Relaxed crystal structures

Ti6C4As (Cmcm), relaxed in r2SCAN:
{"group": "Cmcm", "cell": {"a": 3.165, "b": 10.261, "c": 16.1}, "sites": [["Ti", "4a", 0, 0, 0], ["Ti", "4c", 0, 0.1478, 0.25], ["Ti", "8f", 0, 0.2744, 0.5771], ["Ti", "8f", 0, 0.4641, 0.1497], ["C", "8f", 0, 0.0913, 0.123], ["C", "8f", 0, 0.3612, 0.0404], ["As", "4c", 0, 0.8377, 0.25]]}

Ti6C4As (P63/mmc), relaxed in r2SCAN:
{"group": "P6_3/mmc", "cell": {"a": 3.121, "c": 31.624}, "sites": [["Ti", "4f", "1/3", "2/3", 0.0407], ["C", "4f", "2/3", "1/3", 0.0741], ["Ti", "4e", 0, 0, 0.1149], ["C", "4f", "1/3", "2/3", 0.1551], ["Ti", "4f", "2/3", "1/3", 0.1891], ["As", "2b", 0, 0, 0.25]]}

Ti8C3N4 (R-3m), relaxed in r2SCAN:
{"group": "R-3m", "cell": {"a": 6.027, "c": 14.83}, "sites": [["Ti", "6c", 0, 0, 0.2519], ["Ti", "18h", 0.1716, 0.8284, 0.086], ["C", "9e", 0.5, 0, 0], ["N", "3b", 0, 0, 0.5], ["N", "9d", 0.5, 0, 0.5]]}
